Relaxed surfaces of Cd2SnSiP4 (I-4)

Miller indices refer to the conventional cell with roughly a = 5.8 Å, c = 11.2 Å. A slab's termination, or an adsorbate's site, needn't be the most stable one. Unless it was free, the lattice is the bulk crystal's, which may come from another functional.

A (110) slab (6 Cd, 12 P, 3 Si and 3 Sn atoms), relaxed in r2SCAN with the first 8 atoms held:
24
Lattice="6.8844 0 0 -1.981 6.5932 0 0 0 24.8727" pbc="T T F"
P 0.054 2.55 11.298
Cd 0 0 11.496
Sn 2.452 3.297 11.496
P 2.477 5.807 11.693
Si 3.442 0 13.55
P 3.52 2.256 13.525
Cd -0.99 3.297 13.55
P -0.677 5.869 13.574
P 2.377 5.942 6.919
P -0.141 2.573 7.468
Cd 2.205 3.586 7.747
Sn 6.454 0.104 7.809
Si -0.979 3.292 9.414
P -0.854 5.562 9.394
Cd 1.541 6.575 9.351
P 3.76 2.565 9.473
P 2.517 5.818 15.373
Sn 6.87 0.022 15.622
Cd 2.568 3.278 15.734
P 0.084 2.542 15.818
Si 5.485 3.456 17.183
Cd 3.17 0.258 17.3
P -1.088 5.598 17.743
P 3.677 2.661 18.025

A (100) slab (8 Cd, 16 P, 4 Si and 4 Sn atoms), relaxed in r2SCAN:
32
Lattice="5.8101 0 0 0 11.0483 0 0 0 25.7557" pbc="T T F"
P 3.969 3.242 7.136
P 2.133 1.892 7.231
Sn 3.391 10.95 8.417
Si 0.002 2.647 8.586
Cd 3.22 5.09 8.658
Cd 5.401 8.948 8.935
P 1.159 4.17 9.794
P 4.635 1.407 10.024
P 1.738 9.73 10.02
P 4.146 7.01 10.061
Cd 2.875 2.795 11.281
Sn 5.754 5.597 11.447
Si 2.832 8.32 11.388
Cd 0.133 10.998 11.582
P 1.492 7.096 12.706
P 4.208 9.531 12.768
P 1.413 1.572 13.05
P 4.507 4.007 12.988
Cd 2.772 5.474 14.174
Sn 2.961 0.073 14.309
Si 0.073 2.796 14.368
Cd 0.03 8.319 14.475
P 4.57 1.485 15.695
P 1.167 4.206 15.735
P 4.08 6.931 15.732
P 1.746 9.694 15.962
Cd 3.314 3.424 16.821
Cd 5.495 10.614 17.098
Si 2.903 8.171 17.17
Sn 5.325 5.426 17.339
P 0.772 7.416 18.525
P 4.746 8.766 18.62

A (102) slab (12 Cd, 24 P, 6 Si and 6 Sn atoms), relaxed in r2SCAN with the first 16 atoms held:
48
Lattice="5.8101 0 0 0 16.0341 0 0 0 24.7217" pbc="T T F"
P 1.296 15.753 11.193
Cd 2.905 1.701 11.348
P 1.575 3.886 11.31
Si 2.905 5.71 11.348
Sn 2.905 9.718 11.348
Cd 2.905 13.727 11.348
P 1.609 7.558 11.362
P 1.33 11.676 11.527
P 4.201 5.63 13.195
Cd 0 3.604 13.35
Cd 0 7.613 13.35
P 4.48 9.798 13.312
Si 0 11.621 13.35
Sn 0 15.63 13.35
P 4.514 13.47 13.364
P 4.235 1.553 13.528
P 1.138 3.913 7.003
P 1.355 8.219 7.07
P 1.57 11.732 7.096
P 1.132 15.789 7.403
Cd 2.537 1.944 7.723
Cd 2.427 5.972 7.688
Si 2.475 9.853 7.835
Sn 2.594 13.851 7.88
Sn 0.071 3.821 9.235
P 4.213 9.849 9.206
P 4.516 1.666 9.328
Cd 0.014 7.771 9.285
Cd 0.05 11.807 9.263
Si 0.005 15.877 9.339
P 4.549 13.984 9.362
P 4.232 5.759 9.51
P 1.328 11.59 15.167
Si 2.962 1.486 15.446
P 1.598 3.319 15.37
Sn 2.902 5.438 15.36
Cd 2.905 9.571 15.376
P 1.571 15.705 15.359
P 1.41 7.494 15.504
Cd 3.016 13.585 15.5
Si 5.451 7.462 16.76
Sn 5.391 11.463 16.937
Cd 5.438 3.333 16.95
Cd 5.374 15.464 17
P 3.881 1.435 17.439
P 4.38 5.674 17.401
P 4.425 9.232 17.551
P 4.193 13.332 17.835

A (101) slab (12 Cd, 24 P, 6 Si and 6 Sn atoms), relaxed in r2SCAN with the first 22 atoms held:
48
Lattice="6.8844 0 0 -1.981 10.5349 0 0 0 29.8071" pbc="T T F"
Cd 4.433 1.141 11.843
Cd 0 6.409 11.843
P 3.364 3.414 12.332
P -1.068 8.681 12.332
Cd 0.99 2.743 13.129
Cd 3.442 8.011 13.129
P -0.054 4.967 13.955
P 2.397 10.234 13.955
Sn 4.433 4.345 14.414
Sn 0 9.613 14.414
P 0.677 1.114 15.12
P 3.129 6.381 15.12
Si 5.423 0.68 15.7
Si 0.99 5.948 15.7
P 4.408 2.62 16.249
P -0.025 7.888 16.249
Cd 1.981 2.282 16.985
Cd 4.433 7.55 16.985
P 0.913 4.555 17.475
P 3.364 9.822 17.475
Cd 5.423 3.884 18.271
Cd 0.99 9.152 18.271
P 6.207 0.945 7.623
Cd 3.857 1.718 8.496
P 2.504 3.887 8.616
Cd -0.936 7.383 8.595
P 4.484 9.591 8.833
Sn 2.039 8.262 9.021
Sn 0.194 2.929 9.176
P 5.631 5.119 9.831
P 1.064 10.401 10.059
Si 3.423 4.781 10.491
Si -1.069 10.201 10.664
P 2.496 6.762 11.064
P -0.045 1.565 11.25
P 2.031 0.897 19.106
P 4.193 6.025 19.06
Sn 6.47 0.275 19.512
Sn 1.777 5.443 19.659
P 0.471 7.54 20.322
Si 5.151 7.49 20.324
P 5.278 2.324 20.399
Si 3.064 1.952 20.919
P 4.214 9.118 21.404
P 2.201 3.933 21.576
Cd 1.574 9.366 21.75
Cd 0.385 2.127 22.099
P 2.633 0.899 22.807

A (211) slab (10 Cd, 20 P, 5 Si and 5 Sn atoms), relaxed in r2SCAN with the first 14 atoms held:
40
Lattice="6.8844 0 0 -0.4707 10.7092 0 0 0 26.6493" pbc="T T F"
P 2.006 2.27 11.103
Si 2.971 8.345 11.616
P 0.833 9.023 11.871
Sn 1.981 4.513 12.249
P 6.468 5.126 12.717
Cd 0.99 0.68 12.881
P 5.501 1.632 13.303
Cd 6.414 7.557 13.513
P 3.987 8.358 13.633
Si 5.423 3.725 14.146
P 3.285 4.402 14.401
Sn 3.962 10.601 14.778
P 2.035 0.506 15.247
Cd 2.971 6.769 15.41
Sn 4.567 3.857 7.171
P 2.037 3.603 7.533
P 0.797 0.301 8.031
P 6.271 6.968 8.322
Cd 2.581 10.325 8.601
Cd 1.568 5.838 8.658
Si 0.982 2.348 9.054
P 5.708 2.975 9.295
Sn -0.375 9.06 9.596
Cd 5.518 5.43 10.258
P 4.175 9.771 10.356
P 3.075 6.259 10.758
Cd 4.457 1.598 10.964
P 0.621 7.762 15.672
Cd 2.061 2.916 16.139
P 6.505 3.754 16.161
Si 0.543 9.702 16.743
P 5.292 10.676 17.007
Sn 6.544 6.052 17.166
Cd 4.917 2.473 17.655
P 4.254 6.815 17.712
Cd 3.637 9.231 18.178
Si 2.797 5.432 18.483
P 2.739 3.29 18.701
P 1.251 9.001 18.889
P 1.063 6.746 19.191

A (103) slab (16 Cd, 32 P, 8 Si and 8 Sn atoms), relaxed in r2SCAN with the first 22 atoms held:
64
Lattice="10.7195 0 0 3.1491 11.1853 0 0 0 26.8221" pbc="T T F"
P 4.286 0.465 11.319
P 5.861 6.058 11.319
Cd 7.268 3.99 11.856
Cd 8.843 9.582 11.856
P 9.699 4.687 12.243
P 11.273 10.28 12.243
Si 11.053 2.924 12.633
Si 12.628 8.517 12.633
P 2.428 3.68 13.006
P 4.003 9.273 13.006
Sn 4.119 1.858 13.411
Sn 5.694 7.451 13.411
P 6.361 2.863 13.966
P 7.935 8.456 13.966
Cd 7.904 0.793 14.189
Cd 9.479 6.385 14.189
P 10.282 1.795 14.43
P 11.857 7.388 14.43
Cd 2.544 5.32 14.966
Cd 4.119 10.912 14.966
P 3.401 0.425 15.353
P 4.975 6.017 15.353
P 5.049 0.41 7.742
Sn 2.589 0.061 7.996
P 10.51 4.877 7.99
P 5.737 5.214 7.997
P 12.091 10.446 8.022
Cd 8.09 4.121 8.334
Cd 9.711 9.666 8.437
Cd 1.414 3.117 8.828
P 5.238 8.898 8.931
P 4.21 3.77 9.002
Cd 2.723 8.627 9.017
Si 6.441 7.009 9.415
Si 5.167 1.724 9.531
P 8.568 7.835 9.827
P 7.272 2.303 9.983
Sn 8.927 0.45 10.193
Sn 10.349 6.055 10.171
P 0.455 1.561 10.823
P 12.602 7.084 10.875
Cd 5.063 10.58 11.027
Cd 3.49 5.073 11.084
Si 7.927 9.823 15.736
Si 6.233 4.259 15.766
P 8.349 5.034 16.188
P 10.02 10.646 16.205
Sn 9.921 3.126 16.524
Sn 11.774 8.781 16.544
P 1.56 3.902 16.886
P 3.384 9.608 17.131
Cd 3.245 2.063 17.294
Cd 5.047 7.538 17.434
P 7.313 8.749 17.644
P 5.271 3.578 17.754
Cd 9.11 6.869 17.788
Cd 6.899 1.253 18.12
Si 2.187 5.548 18.117
Si 0.292 0.235 18.337
P 9.423 1.763 18.614
P 11.515 7.238 18.605
P 4.313 5.374 18.819
Sn 7.476 10.882 19.092
P 2.088 0.866 19.414
